Relaxed crystal structures

LiB2C2 (Pmm2), relaxed in r2SCAN:
{"group": "Pmm2", "cell": {"a": 2.705, "b": 3.576, "c": 4.657}, "sites": [["Li", "1a", 0, 0, 0], ["B", "1b", 0, 0.5, 0.3364], ["B", "1d", 0.5, 0.5, 0.8295], ["C", "1b", 0, 0.5, 0.6695], ["C", "1d", 0.5, 0.5, 0.167]]}

Be4B2C (P-3m1), relaxed in r2SCAN:
{"group": "P-3m1", "cell": {"a": 3.055, "c": 5.961}, "sites": [["C", "1a", 0, 0, 0], ["Be", "2c", 0, 0, 0.312], ["Be", "2d", "1/3", "2/3", 0.1046], ["B", "2d", "1/3", "2/3", 0.4529]]}

ScBe2B2C (I4/mmm), relaxed in r2SCAN:
{"group": "I4/mmm", "cell": {"a": 3.247, "c": 10.707}, "sites": [["Sc", "2a", 0, 0, 0], ["Be", "4d", 0, 0.5, 0.25], ["B", "4e", 0, 0, 0.3634], ["C", "2b", 0, 0, 0.5]]}

LiScB2C2 (P-3m1), relaxed in r2SCAN:
{"group": "P-3m1", "cell": {"a": 2.82, "c": 7.28}, "sites": [["Sc", "1a", 0, 0, 0], ["Li", "1b", 0, 0, 0.5], ["B", "2d", "1/3", "2/3", 0.2586], ["C", "2d", "2/3", "1/3", 0.2588]]}

LiScB2C2 (P-6m2), relaxed in r2SCAN:
{"group": "P-6m2", "cell": {"a": 2.825, "c": 7.26}, "sites": [["Sc", "1a", 0, 0, 0], ["Li", "1b", 0, 0, 0.5], ["B", "2h", "1/3", "2/3", 0.2586], ["C", "2i", "2/3", "1/3", 0.2576]]}

LiScB2C2 (Imm2), relaxed in r2SCAN:
{"group": "Imm2", "cell": {"a": 2.846, "b": 7.265, "c": 4.868}, "sites": [["Sc", "2a", 0, 0, 0], ["Li", "2b", 0, 0.5, 0.0059], ["B", "4d", 0, 0.2494, 0.3387], ["C", "4d", 0, 0.2526, 0.6718]]}

LiScB2C2 (Cmc21), relaxed in r2SCAN:
{"group": "Cmc2_1", "cell": {"a": 7.234, "b": 5.644, "c": 4.93}, "sites": [["Sc", "4a", 0, 0.1265, 0], ["Li", "4a", 0, 0.624, -0.0039], ["B", "8b", 0.248, 0.1254, 0.3321], ["C", "8b", 0.2477, 0.1256, 0.6649]]}
